Relaxed structures from a DFT study of these cases:
- AlCl3 adsorbed on a full inhibitor layer of (dimethylamino)trimethylsilane (bound by SiMe3(NMe2) → SiC5H14N* + ½ H2; 1.9 per nm²) on bare Ru(0001)
- the reaction AlCl3 → AlCl2* + Cl* at a full inhibitor layer of (dimethylamino)trimethylsilane (bound by SiMe3(NMe2) → SiC5H14N* + ½ H2; 1.9 per nm²) on bare Ru(0001)
- the reaction [C5H14NSi]* + AlCl3 → Cl* + [C5H14NSi]AlCl2* at a full inhibitor layer of (dimethylamino)trimethylsilane (bound by SiMe3(NMe2) → SiC5H14N* + ½ H2; 1.9 per nm²) on bare Ru(0001)
- AlCl3 adsorbed on a full inhibitor layer of (dimethylamino)trimethylsilane (bound by SiMe3(NMe2) → SiC5H14N* + ½ H2; 1.9 per nm²), less one molecule per cell, on bare Ru(0001)
- the reaction AlCl3 → AlCl2* + Cl* at a full inhibitor layer of (dimethylamino)trimethylsilane (bound by SiMe3(NMe2) → SiC5H14N* + ½ H2; 1.9 per nm²), less one molecule per cell, on bare Ru(0001)

They can include metastable forms and reference structures, such as a clean host or a free molecule. Learned potentials proposed many of the starting structures, and made any amorphous part.

A slab (AlC10Cl3H28N2Ru100Si2), relaxed in r2SCAN+rVV10 with the first 50 atoms held:
146
Lattice="13.485 0 0 -6.7425 11.6784 0 0 0 25" pbc="T T F"
Ru 0 1.557 6
Ru 2.697 1.557 6
Ru 5.394 1.557 6
Ru 8.091 1.557 6
Ru 10.788 1.557 6
Ru -1.349 3.893 6
Ru 1.348 3.893 6
Ru 4.045 3.893 6
Ru 6.742 3.893 6
Ru 9.439 3.893 6
Ru -2.697 6.229 6
Ru 0 6.229 6
Ru 2.697 6.229 6
Ru 5.394 6.229 6
Ru 8.091 6.229 6
Ru -4.046 8.564 6
Ru -1.349 8.564 6
Ru 1.348 8.564 6
Ru 4.045 8.564 6
Ru 6.742 8.564 6
Ru -5.394 10.9 6
Ru -2.697 10.9 6
Ru 0 10.9 6
Ru 2.697 10.9 6
Ru 5.394 10.9 6
Ru 1.348 0.779 8.126
Ru 4.045 0.779 8.126
Ru 6.742 0.779 8.126
Ru 9.439 0.779 8.126
Ru 12.136 0.779 8.126
Ru 0 3.114 8.126
Ru 2.697 3.114 8.126
Ru 5.394 3.114 8.126
Ru 8.091 3.114 8.126
Ru 10.788 3.114 8.126
Ru -1.349 5.45 8.126
Ru 1.348 5.45 8.126
Ru 4.045 5.45 8.126
Ru 6.742 5.45 8.126
Ru 9.439 5.45 8.126
Ru -2.697 7.786 8.126
Ru 0 7.786 8.126
Ru 2.697 7.786 8.126
Ru 5.394 7.786 8.126
Ru 8.091 7.786 8.126
Ru -4.046 10.121 8.126
Ru -1.349 10.121 8.126
Ru 1.348 10.121 8.126
Ru 4.045 10.121 8.126
Ru 6.742 10.121 8.126
Ru 2.693 1.566 10.24
Ru 4.042 3.893 10.248
Ru 9.436 3.89 10.239
Ru -2.694 6.232 10.229
Ru -1.345 8.561 10.229
Ru -5.385 10.911 10.248
Ru 0.007 10.89 10.25
Ru 0.006 1.569 10.251
Ru 5.394 1.569 10.255
Ru 8.094 1.557 10.25
Ru 10.778 1.559 10.253
Ru -1.34 3.887 10.256
Ru 1.347 3.886 10.262
Ru 6.746 3.893 10.254
Ru 0.002 6.227 10.25
Ru 2.694 6.225 10.264
Ru 5.393 6.232 10.255
Ru 8.093 6.228 10.275
Ru -4.046 8.559 10.257
Ru 1.34 8.572 10.261
Ru 4.045 8.565 10.254
Ru 6.738 8.556 10.26
Ru -2.699 10.889 10.259
Ru 2.686 10.896 10.257
Ru 5.385 10.894 10.251
Ru 1.299 0.759 12.336
Ru 4.04 0.769 12.305
Ru 6.72 0.798 12.301
Ru 9.445 0.802 12.296
Ru 12.123 0.752 12.295
Ru 2.721 3.118 12.295
Ru 5.37 3.124 12.289
Ru 8.115 3.101 12.3
Ru 10.75 3.125 12.296
Ru 9.48 5.436 12.305
Ru -1.362 5.476 12.287
Ru 1.348 5.468 12.298
Ru 4.013 5.455 12.295
Ru -2.671 7.783 12.292
Ru -0.016 7.759 12.289
Ru 2.705 7.767 12.294
Ru 5.342 7.802 12.299
Ru 8.096 7.82 12.349
Ru -4.026 10.107 12.291
Ru 4.038 10.096 12.285
Ru 6.731 10.136 12.297
Ru -1.355 10.168 12.329
Ru 0.013 3.143 12.406
Ru 6.71 5.425 12.352
Ru 1.369 10.096 12.416
C 0.042 0.226 14.035
C -1.185 11.512 14.03
H 12.394 0.462 14.16
H 6.335 0.681 14.18
H 4.643 0.284 14.473
Al 8.587 5.98 14.539
H 6.85 10.887 14.483
N 0.015 3.111 14.706
N 1.307 10.1 14.728
H 11.427 2.608 14.823
H -1.704 4.346 14.785
Cl 6.456 5.257 14.836
H -1.07 7.918 14.82
Cl 8.167 8.22 14.823
H 8.561 0.487 14.878
H 3.052 2.007 14.937
H 1.896 4.087 14.933
H 0.483 5.159 14.902
H 1.286 7.982 14.933
H 3.19 11.043 14.855
H 2.893 8.722 14.965
C -1.367 3.382 15.176
C 2.173 11.193 15.233
Si 0.614 1.49 15.293
C 0.861 4.194 15.262
C 1.854 8.841 15.29
Si -0.426 10.32 15.266
C -1.264 8.686 15.575
H -2.348 8.844 15.578
C 2.43 1.541 15.705
H 2.765 0.504 15.817
H -1.416 3.429 16.27
H 2.201 11.198 16.329
H 0.822 4.197 16.36
Cl 9.594 5.453 16.361
H 1.834 8.863 16.389
H -0.985 8.291 16.557
H 2.595 2.052 16.658
H 12.156 0.955 16.794
H 6.705 0.543 16.868
C -0.253 1.095 16.909
C -0.413 11.198 16.924
H 0.164 0.161 17.296
H -1.444 11.244 17.287
H -0.09 1.863 17.671
H 0.166 10.659 17.679

A slab (C10H28N2Ru100Si2), relaxed in r2SCAN+rVV10 with the first 50 atoms held:
142
Lattice="13.485 0 0 -6.7425 11.6784 0 0 0 25" pbc="T T F"
Ru 0 1.557 6
Ru 2.697 1.557 6
Ru 5.394 1.557 6
Ru 8.091 1.557 6
Ru 10.788 1.557 6
Ru -1.349 3.893 6
Ru 1.348 3.893 6
Ru 4.045 3.893 6
Ru 6.742 3.893 6
Ru 9.439 3.893 6
Ru -2.697 6.229 6
Ru 0 6.229 6
Ru 2.697 6.229 6
Ru 5.394 6.229 6
Ru 8.091 6.229 6
Ru -4.046 8.564 6
Ru -1.349 8.564 6
Ru 1.348 8.564 6
Ru 4.045 8.564 6
Ru 6.742 8.564 6
Ru -5.394 10.9 6
Ru -2.697 10.9 6
Ru 0 10.9 6
Ru 2.697 10.9 6
Ru 5.394 10.9 6
Ru 1.348 0.779 8.126
Ru 4.045 0.779 8.126
Ru 6.742 0.779 8.126
Ru 9.439 0.779 8.126
Ru 12.136 0.779 8.126
Ru 0 3.114 8.126
Ru 2.697 3.114 8.126
Ru 5.394 3.114 8.126
Ru 8.091 3.114 8.126
Ru 10.788 3.114 8.126
Ru -1.349 5.45 8.126
Ru 1.348 5.45 8.126
Ru 4.045 5.45 8.126
Ru 6.742 5.45 8.126
Ru 9.439 5.45 8.126
Ru -2.697 7.786 8.126
Ru 0 7.786 8.126
Ru 2.697 7.786 8.126
Ru 5.394 7.786 8.126
Ru 8.091 7.786 8.126
Ru -4.046 10.121 8.126
Ru -1.349 10.121 8.126
Ru 1.348 10.121 8.126
Ru 4.045 10.121 8.126
Ru 6.742 10.121 8.126
Ru 2.694 1.565 10.24
Ru 5.395 1.568 10.246
Ru 8.094 1.559 10.246
Ru 6.741 3.894 10.247
Ru -0.002 6.227 10.249
Ru -1.346 8.559 10.226
Ru 4.045 8.567 10.248
Ru -2.698 10.888 10.249
Ru 0.008 10.888 10.25
Ru 5.385 10.891 10.245
Ru 0.006 1.568 10.252
Ru 10.776 1.561 10.252
Ru -1.34 3.887 10.259
Ru 1.348 3.887 10.263
Ru 4.045 3.894 10.256
Ru 9.438 3.897 10.261
Ru -2.699 6.226 10.252
Ru 2.696 6.228 10.257
Ru 5.394 6.23 10.251
Ru 8.092 6.23 10.252
Ru -4.05 8.565 10.251
Ru 1.341 8.571 10.26
Ru 6.741 8.557 10.259
Ru -5.385 10.908 10.256
Ru 2.688 10.895 10.257
Ru 12.125 0.748 12.294
Ru 1.299 0.761 12.336
Ru 4.039 0.767 12.3
Ru 6.72 0.798 12.299
Ru 9.441 0.803 12.295
Ru 2.722 3.12 12.295
Ru 8.098 3.126 12.303
Ru 10.749 3.125 12.298
Ru 5.382 3.154 12.301
Ru 4.047 5.449 12.306
Ru 6.742 5.442 12.305
Ru -1.362 5.48 12.291
Ru 1.355 5.47 12.295
Ru 9.441 5.457 12.304
Ru -2.705 7.786 12.298
Ru -0.02 7.761 12.29
Ru 2.711 7.767 12.295
Ru 5.387 7.778 12.307
Ru 8.098 7.782 12.305
Ru -4.044 10.081 12.301
Ru 4.043 10.092 12.287
Ru 6.759 10.112 12.319
Ru -1.354 10.166 12.331
Ru 0.011 3.145 12.406
Ru 1.374 10.095 12.413
C 0.048 0.23 14.036
C -1.179 11.511 14.028
H 12.395 0.452 14.155
H 6.335 0.689 14.173
H 4.646 0.281 14.467
H 6.866 10.884 14.472
N 0.007 3.114 14.724
N 1.322 10.105 14.729
H 11.427 2.599 14.841
H -1.715 4.336 14.813
H -1.052 7.927 14.834
H 3.205 11.049 14.843
H 8.576 0.492 14.868
H 3.053 2.018 14.938
H 1.887 4.09 14.943
H 0.478 5.163 14.907
H 1.301 7.989 14.932
H 2.908 8.728 14.954
C -1.372 3.372 15.203
C 2.189 11.199 15.226
Si 0.617 1.491 15.291
C 0.854 4.199 15.273
C 1.871 8.847 15.288
Si -0.409 10.33 15.261
C -1.239 8.694 15.591
H -2.322 8.853 15.601
C 2.432 1.551 15.706
H 2.772 0.515 15.817
H -1.412 3.403 16.299
H 2.224 11.209 16.323
H 0.817 4.207 16.373
H 1.858 8.868 16.387
H -0.941 8.309 16.571
H 2.595 2.063 16.659
H 12.169 0.938 16.803
H 6.724 0.556 16.859
C -0.241 1.089 16.915
C -0.391 11.211 16.921
H 0.183 0.157 17.3
H -1.421 11.258 17.289
H -0.082 1.856 17.677
H 0.194 10.676 17.675

A slab (C10H28N2Ru100Si2), relaxed in r2SCAN+rVV10 with the first 50 atoms held:
142
Lattice="13.485 0 0 -6.7425 11.6784 0 0 0 25" pbc="T T F"
Ru 0 1.557 6
Ru 2.697 1.557 6
Ru 5.394 1.557 6
Ru 8.091 1.557 6
Ru 10.788 1.557 6
Ru -1.349 3.893 6
Ru 1.348 3.893 6
Ru 4.045 3.893 6
Ru 6.742 3.893 6
Ru 9.439 3.893 6
Ru -2.697 6.229 6
Ru 0 6.229 6
Ru 2.697 6.229 6
Ru 5.394 6.229 6
Ru 8.091 6.229 6
Ru -4.046 8.564 6
Ru -1.349 8.564 6
Ru 1.348 8.564 6
Ru 4.045 8.564 6
Ru 6.742 8.564 6
Ru -5.394 10.9 6
Ru -2.697 10.9 6
Ru 0 10.9 6
Ru 2.697 10.9 6
Ru 5.394 10.9 6
Ru 1.348 0.779 8.126
Ru 4.045 0.779 8.126
Ru 6.742 0.779 8.126
Ru 9.439 0.779 8.126
Ru 12.136 0.779 8.126
Ru 0 3.114 8.126
Ru 2.697 3.114 8.126
Ru 5.394 3.114 8.126
Ru 8.091 3.114 8.126
Ru 10.788 3.114 8.126
Ru -1.349 5.45 8.126
Ru 1.348 5.45 8.126
Ru 4.045 5.45 8.126
Ru 6.742 5.45 8.126
Ru 9.439 5.45 8.126
Ru -2.697 7.786 8.126
Ru 0 7.786 8.126
Ru 2.697 7.786 8.126
Ru 5.394 7.786 8.126
Ru 8.091 7.786 8.126
Ru -4.046 10.121 8.126
Ru -1.349 10.121 8.126
Ru 1.348 10.121 8.126
Ru 4.045 10.121 8.126
Ru 6.742 10.121 8.126
Ru 2.695 1.564 10.241
Ru 5.395 1.568 10.246
Ru 8.095 1.559 10.246
Ru 6.741 3.894 10.247
Ru -0.002 6.227 10.249
Ru -1.346 8.559 10.225
Ru 4.046 8.566 10.248
Ru -2.698 10.889 10.249
Ru 0.008 10.888 10.249
Ru 5.386 10.891 10.245
Ru 0.006 1.569 10.252
Ru 10.776 1.562 10.252
Ru -1.341 3.887 10.26
Ru 1.348 3.887 10.263
Ru 4.045 3.894 10.256
Ru 9.438 3.897 10.26
Ru -2.699 6.226 10.252
Ru 2.696 6.228 10.257
Ru 5.394 6.231 10.252
Ru 8.092 6.23 10.251
Ru -4.05 8.565 10.25
Ru 1.341 8.571 10.26
Ru 6.741 8.558 10.259
Ru -5.385 10.909 10.256
Ru 2.688 10.895 10.257
Ru 12.126 0.749 12.293
Ru 1.298 0.762 12.336
Ru 4.042 0.767 12.303
Ru 6.721 0.798 12.299
Ru 9.442 0.802 12.295
Ru 2.722 3.119 12.295
Ru 8.097 3.127 12.303
Ru 10.749 3.124 12.298
Ru 5.382 3.155 12.301
Ru 4.048 5.448 12.306
Ru 6.742 5.443 12.306
Ru -1.361 5.481 12.291
Ru 1.355 5.471 12.295
Ru 9.44 5.458 12.304
Ru -2.706 7.786 12.298
Ru -0.019 7.762 12.289
Ru 2.711 7.768 12.295
Ru 5.388 7.777 12.308
Ru 8.097 7.781 12.305
Ru -4.044 10.08 12.301
Ru 4.042 10.093 12.288
Ru 6.76 10.112 12.319
Ru -1.354 10.166 12.33
Ru 0.012 3.146 12.407
Ru 1.374 10.095 12.412
C 0.048 0.23 14.036
C -1.183 11.515 14.024
H 12.395 0.452 14.155
H 6.334 0.691 14.171
H 4.642 0.289 14.462
H 6.867 10.884 14.473
N 0.009 3.115 14.725
N 1.318 10.107 14.725
H 11.428 2.606 14.843
H -1.71 4.343 14.815
H -1.068 7.935 14.827
H 3.202 11.047 14.839
H 8.575 0.492 14.864
H 3.053 2.017 14.942
H 1.891 4.088 14.942
H 0.484 5.163 14.908
H 1.29 7.99 14.932
H 2.9 8.724 14.948
C -1.369 3.378 15.204
C 2.187 11.199 15.222
Si 0.616 1.491 15.292
C 0.858 4.199 15.273
C 1.864 8.847 15.284
Si -0.414 10.334 15.258
C -1.242 8.698 15.591
H -2.325 8.861 15.616
C 2.431 1.547 15.708
H 2.769 0.511 15.814
H -1.408 3.408 16.3
H 2.222 11.209 16.319
H 0.823 4.207 16.373
H 1.855 8.87 16.384
H -0.933 8.308 16.565
H 2.594 2.054 16.664
H 12.166 0.944 16.802
H 6.718 0.563 16.853
C -0.244 1.091 16.915
C -0.393 11.216 16.918
H 0.177 0.158 17.301
H -1.422 11.261 17.289
H -0.083 1.859 17.677
H 0.196 10.684 17.67

A slab (AlC10Cl3H28N2Ru100Si2), relaxed in r2SCAN+rVV10 with the first 50 atoms held:
146
Lattice="13.485 0 0 -6.7425 11.6784 0 0 0 25" pbc="T T F"
Ru 0 1.557 6
Ru 2.697 1.557 6
Ru 5.394 1.557 6
Ru 8.091 1.557 6
Ru 10.788 1.557 6
Ru -1.349 3.893 6
Ru 1.348 3.893 6
Ru 4.045 3.893 6
Ru 6.742 3.893 6
Ru 9.439 3.893 6
Ru -2.697 6.229 6
Ru 0 6.229 6
Ru 2.697 6.229 6
Ru 5.394 6.229 6
Ru 8.091 6.229 6
Ru -4.046 8.564 6
Ru -1.349 8.564 6
Ru 1.348 8.564 6
Ru 4.045 8.564 6
Ru 6.742 8.564 6
Ru -5.394 10.9 6
Ru -2.697 10.9 6
Ru 0 10.9 6
Ru 2.697 10.9 6
Ru 5.394 10.9 6
Ru 1.348 0.779 8.126
Ru 4.045 0.779 8.126
Ru 6.742 0.779 8.126
Ru 9.439 0.779 8.126
Ru 12.136 0.779 8.126
Ru 0 3.114 8.126
Ru 2.697 3.114 8.126
Ru 5.394 3.114 8.126
Ru 8.091 3.114 8.126
Ru 10.788 3.114 8.126
Ru -1.349 5.45 8.126
Ru 1.348 5.45 8.126
Ru 4.045 5.45 8.126
Ru 6.742 5.45 8.126
Ru 9.439 5.45 8.126
Ru -2.697 7.786 8.126
Ru 0 7.786 8.126
Ru 2.697 7.786 8.126
Ru 5.394 7.786 8.126
Ru 8.091 7.786 8.126
Ru -4.046 10.121 8.126
Ru -1.349 10.121 8.126
Ru 1.348 10.121 8.126
Ru 4.045 10.121 8.126
Ru 6.742 10.121 8.126
Ru 0 1.566 10.242
Ru 2.694 1.565 10.248
Ru 5.399 6.222 10.246
Ru -4.045 8.566 10.246
Ru -1.337 8.564 10.247
Ru 4.026 8.571 10.206
Ru -2.684 10.89 10.249
Ru 0.009 10.893 10.249
Ru 5.397 1.564 10.253
Ru 8.089 1.563 10.252
Ru 10.786 1.555 10.259
Ru -1.338 3.89 10.256
Ru 1.346 3.886 10.263
Ru 4.048 3.899 10.252
Ru 6.746 3.893 10.254
Ru 9.441 3.889 10.258
Ru -2.691 6.217 10.255
Ru 0.002 6.221 10.251
Ru 2.697 6.226 10.258
Ru 8.083 6.228 10.264
Ru 1.341 8.571 10.264
Ru 6.749 8.563 10.266
Ru -5.396 10.91 10.264
Ru 2.687 10.893 10.257
Ru 5.387 10.896 10.259
Ru 1.339 0.744 12.319
Ru 12.107 0.75 12.277
Ru 4.059 0.787 12.274
Ru 6.737 0.821 12.278
Ru 9.457 0.79 12.291
Ru 2.729 3.125 12.319
Ru 5.405 3.088 12.288
Ru 8.096 3.085 12.298
Ru 10.765 3.111 12.292
Ru -1.322 5.431 12.283
Ru 9.471 5.437 12.314
Ru 1.364 5.466 12.289
Ru 4.024 5.473 12.299
Ru -2.683 7.76 12.285
Ru 0.012 7.756 12.308
Ru 2.706 7.753 12.288
Ru 5.334 7.812 12.285
Ru -4.059 10.148 12.289
Ru -1.366 10.144 12.328
Ru 4.063 10.119 12.287
Ru 6.734 10.107 12.315
Ru -0.008 3.094 12.397
Ru 6.718 5.413 12.358
Ru 8.111 7.799 12.367
Ru 1.35 10.138 12.393
Cl -3.942 7.035 14.272
C 1.319 0.25 14.388
H 3.036 3.53 14.401
H 0.199 7.307 14.447
Al 6.391 7.454 14.407
C -1.673 10.412 14.421
H 9.221 0.386 14.636
N -0.08 2.947 14.674
H 11.281 2.974 14.684
N 1.356 10.262 14.669
H -6.262 11.292 14.71
H -4.505 11.423 14.732
H -1.799 11.467 14.714
H 7.464 0.614 14.808
H 12.003 1.347 14.77
H -2.567 9.871 14.769
H 0.938 4.795 14.926
H -0.831 4.905 14.909
Cl 6.597 5.271 14.906
H 2.417 8.43 14.88
H 3.431 9.883 14.864
C -1.376 2.386 15.109
C 1.565 11.659 15.103
C 2.479 9.468 15.217
Si 1.264 1.868 15.288
H 3.713 2.176 15.311
C 2.852 2.848 15.26
C 0.019 4.304 15.254
C -0.216 7.811 15.343
Si -0.244 9.675 15.329
H -1.235 7.437 15.476
H 2.895 3.514 16.129
H 8.437 0.04 16.191
H 12.016 2.414 16.202
H 0.396 7.45 16.177
Cl 6.482 8.532 16.246
H 2.484 9.493 16.316
H -0.008 4.269 16.353
C 0.907 1.524 17.102
C -0.325 10.2 17.133
H 0.075 0.83 17.236
H -0.461 11.277 17.25
H 1.793 1.043 17.528
H -1.2 9.716 17.577
H 0.71 2.421 17.696
H 0.545 9.898 17.722

A slab (AlC10Cl3H28N2Ru100Si2), relaxed in r2SCAN+rVV10 with the first 50 atoms held:
146
Lattice="13.485 0 0 -6.7425 11.6784 0 0 0 25" pbc="T T F"
Ru 0 1.557 6
Ru 2.697 1.557 6
Ru 5.394 1.557 6
Ru 8.091 1.557 6
Ru 10.788 1.557 6
Ru -1.349 3.893 6
Ru 1.348 3.893 6
Ru 4.045 3.893 6
Ru 6.742 3.893 6
Ru 9.439 3.893 6
Ru -2.697 6.229 6
Ru 0 6.229 6
Ru 2.697 6.229 6
Ru 5.394 6.229 6
Ru 8.091 6.229 6
Ru -4.046 8.564 6
Ru -1.349 8.564 6
Ru 1.348 8.564 6
Ru 4.045 8.564 6
Ru 6.742 8.564 6
Ru -5.394 10.9 6
Ru -2.697 10.9 6
Ru 0 10.9 6
Ru 2.697 10.9 6
Ru 5.394 10.9 6
Ru 1.348 0.779 8.126
Ru 4.045 0.779 8.126
Ru 6.742 0.779 8.126
Ru 9.439 0.779 8.126
Ru 12.136 0.779 8.126
Ru 0 3.114 8.126
Ru 2.697 3.114 8.126
Ru 5.394 3.114 8.126
Ru 8.091 3.114 8.126
Ru 10.788 3.114 8.126
Ru -1.349 5.45 8.126
Ru 1.348 5.45 8.126
Ru 4.045 5.45 8.126
Ru 6.742 5.45 8.126
Ru 9.439 5.45 8.126
Ru -2.697 7.786 8.126
Ru 0 7.786 8.126
Ru 2.697 7.786 8.126
Ru 5.394 7.786 8.126
Ru 8.091 7.786 8.126
Ru -4.046 10.121 8.126
Ru -1.349 10.121 8.126
Ru 1.348 10.121 8.126
Ru 4.045 10.121 8.126
Ru 6.742 10.121 8.126
Ru 2.693 1.561 10.238
Ru 4.048 3.886 10.23
Ru 6.741 3.889 10.25
Ru -0.006 6.229 10.25
Ru 2.693 6.24 10.236
Ru -1.334 8.562 10.234
Ru 4.038 8.561 10.237
Ru 5.385 10.894 10.247
Ru 0.007 1.567 10.25
Ru 5.396 1.565 10.251
Ru 8.097 1.558 10.253
Ru 10.784 1.564 10.256
Ru -1.34 3.887 10.258
Ru 1.347 3.885 10.255
Ru 9.44 3.893 10.257
Ru -2.691 6.221 10.251
Ru 5.392 6.233 10.265
Ru 8.087 6.23 10.256
Ru -4.046 8.572 10.25
Ru 1.338 8.574 10.271
Ru 6.739 8.558 10.259
Ru -5.382 10.91 10.257
Ru -2.696 10.886 10.254
Ru 0.007 10.888 10.253
Ru 2.688 10.898 10.252
Ru 1.303 0.754 12.339
Ru 4.031 0.767 12.3
Ru 6.718 0.801 12.298
Ru 9.45 0.799 12.293
Ru 12.131 0.752 12.297
Ru 2.719 3.119 12.285
Ru 5.369 3.128 12.291
Ru 8.107 3.092 12.292
Ru 10.763 3.113 12.295
Ru 3.989 5.414 12.295
Ru -1.315 5.459 12.284
Ru 1.357 5.472 12.287
Ru 9.466 5.457 12.304
Ru -2.689 7.788 12.298
Ru -0.001 7.765 12.293
Ru 2.701 7.766 12.301
Ru 5.382 7.819 12.338
Ru 8.103 7.796 12.312
Ru -4.044 10.131 12.296
Ru 4.051 10.083 12.281
Ru 6.748 10.121 12.308
Ru -1.347 10.172 12.331
Ru 0.013 3.146 12.408
Ru 6.746 5.409 12.353
Ru 1.385 10.118 12.411
C 0.052 0.247 14.046
C -1.184 11.5 14.036
H 12.405 0.481 14.167
H 6.299 0.702 14.173
Cl -3.986 7.022 14.248
Al 4.989 6.338 14.372
H 4.632 0.244 14.48
H 6.862 10.906 14.491
N 0.023 3.138 14.718
N 1.381 10.243 14.714
H 8.46 0.671 14.817
H 11.443 2.626 14.844
H -1.697 4.364 14.807
H -0.829 7.921 14.824
H 3.18 11.344 14.762
H 3.069 2.04 14.91
H 1.906 4.125 14.918
Cl 6.803 5.081 14.863
H 0.491 5.189 14.915
H 1.567 8.134 14.95
H 3.088 9.034 14.987
C -1.354 3.4 15.2
C 2.164 11.415 15.17
Si 0.635 1.517 15.295
C 0.876 4.223 15.263
C 2.041 9.052 15.299
Si -0.348 10.358 15.27
C -1.037 8.663 15.601
C 2.453 1.588 15.692
H -2.126 8.732 15.674
H 2.797 0.557 15.829
H -1.391 3.44 16.295
Cl 4.12 6.658 16.308
H 2.232 11.441 16.264
H 0.86 4.222 16.362
H 2.015 9.081 16.396
H 2.619 2.125 16.63
H -0.655 8.292 16.557
H 12.198 0.963 16.82
H 6.655 0.61 16.861
C -0.212 1.121 16.922
C -0.38 11.239 16.927
H 0.219 0.195 17.314
H -1.405 11.208 17.31
H -0.051 1.896 17.676
H 0.255 10.75 17.671

A slab (C10H28N2Ru100Si2), relaxed in r2SCAN+rVV10 with the first 50 atoms held:
142
Lattice="13.485 0 0 -6.7425 11.6784 0 0 0 25" pbc="T T F"
Ru 0 1.557 6
Ru 2.697 1.557 6
Ru 5.394 1.557 6
Ru 8.091 1.557 6
Ru 10.788 1.557 6
Ru -1.349 3.893 6
Ru 1.348 3.893 6
Ru 4.045 3.893 6
Ru 6.742 3.893 6
Ru 9.439 3.893 6
Ru -2.697 6.229 6
Ru 0 6.229 6
Ru 2.697 6.229 6
Ru 5.394 6.229 6
Ru 8.091 6.229 6
Ru -4.046 8.564 6
Ru -1.349 8.564 6
Ru 1.348 8.564 6
Ru 4.045 8.564 6
Ru 6.742 8.564 6
Ru -5.394 10.9 6
Ru -2.697 10.9 6
Ru 0 10.9 6
Ru 2.697 10.9 6
Ru 5.394 10.9 6
Ru 1.348 0.779 8.126
Ru 4.045 0.779 8.126
Ru 6.742 0.779 8.126
Ru 9.439 0.779 8.126
Ru 12.136 0.779 8.126
Ru 0 3.114 8.126
Ru 2.697 3.114 8.126
Ru 5.394 3.114 8.126
Ru 8.091 3.114 8.126
Ru 10.788 3.114 8.126
Ru -1.349 5.45 8.126
Ru 1.348 5.45 8.126
Ru 4.045 5.45 8.126
Ru 6.742 5.45 8.126
Ru 9.439 5.45 8.126
Ru -2.697 7.786 8.126
Ru 0 7.786 8.126
Ru 2.697 7.786 8.126
Ru 5.394 7.786 8.126
Ru 8.091 7.786 8.126
Ru -4.046 10.121 8.126
Ru -1.349 10.121 8.126
Ru 1.348 10.121 8.126
Ru 4.045 10.121 8.126
Ru 6.742 10.121 8.126
Ru 2.695 1.565 10.241
Ru 5.395 1.568 10.246
Ru 8.096 1.56 10.244
Ru 6.741 3.894 10.247
Ru -0.003 6.226 10.249
Ru -1.346 8.559 10.227
Ru 4.046 8.567 10.249
Ru -2.698 10.889 10.25
Ru 0.007 10.888 10.25
Ru 5.385 10.891 10.245
Ru 0.005 1.569 10.253
Ru 10.776 1.562 10.252
Ru -1.341 3.887 10.26
Ru 1.348 3.887 10.262
Ru 4.045 3.894 10.256
Ru 9.438 3.897 10.26
Ru -2.699 6.227 10.253
Ru 2.696 6.228 10.256
Ru 5.393 6.231 10.251
Ru 8.091 6.23 10.251
Ru -4.048 8.565 10.251
Ru 1.342 8.571 10.26
Ru 6.741 8.558 10.259
Ru -5.386 10.908 10.256
Ru 2.687 10.895 10.257
Ru 12.124 0.749 12.294
Ru 1.3 0.759 12.335
Ru 4.041 0.767 12.302
Ru 6.723 0.8 12.298
Ru 9.44 0.802 12.295
Ru 2.724 3.121 12.295
Ru 8.099 3.127 12.303
Ru 10.75 3.123 12.298
Ru 5.383 3.154 12.301
Ru 4.045 5.448 12.305
Ru 6.743 5.441 12.305
Ru -1.36 5.478 12.292
Ru 1.355 5.47 12.294
Ru 9.439 5.458 12.305
Ru -2.703 7.785 12.299
Ru -0.017 7.762 12.29
Ru 2.713 7.766 12.292
Ru 5.389 7.78 12.307
Ru 8.099 7.781 12.305
Ru -4.045 10.082 12.301
Ru 4.042 10.091 12.288
Ru 6.757 10.111 12.32
Ru -1.355 10.166 12.331
Ru 0.011 3.144 12.407
Ru 1.371 10.092 12.411
C 0.045 0.223 14.033
C -1.183 11.533 14.02
H 12.395 0.456 14.154
H 6.336 0.708 14.165
H 4.644 0.314 14.456
H 6.857 10.876 14.468
N 0.015 3.104 14.725
N 1.295 10.081 14.726
H 8.642 0.444 14.843
H 11.434 2.595 14.844
H -1.703 4.331 14.823
H 3.058 2.01 14.937
H 1.897 4.075 14.943
H 0.491 5.15 14.912
H -1.12 7.958 14.893
H 1.189 7.966 14.926
H 2.825 8.638 14.946
H 3.218 10.937 14.865
C -1.362 3.365 15.209
C 2.203 11.141 15.226
Si 0.623 1.479 15.29
C 0.865 4.185 15.276
C 1.794 8.8 15.283
Si -0.43 10.358 15.265
C -1.315 8.754 15.617
H -2.394 8.943 15.575
C 2.439 1.531 15.699
H 2.779 0.494 15.792
H -1.4 3.391 16.305
H 2.217 11.169 16.323
H 0.832 4.19 16.375
H 1.785 8.82 16.382
H -1.067 8.396 16.621
H 2.605 2.028 16.659
H 6.779 0.594 16.832
H 12.179 0.92 16.806
C -0.231 1.077 16.915
C -0.377 11.264 16.911
H 0.199 0.149 17.302
H -1.404 11.357 17.279
H -0.074 1.847 17.675
H 0.188 10.718 17.672
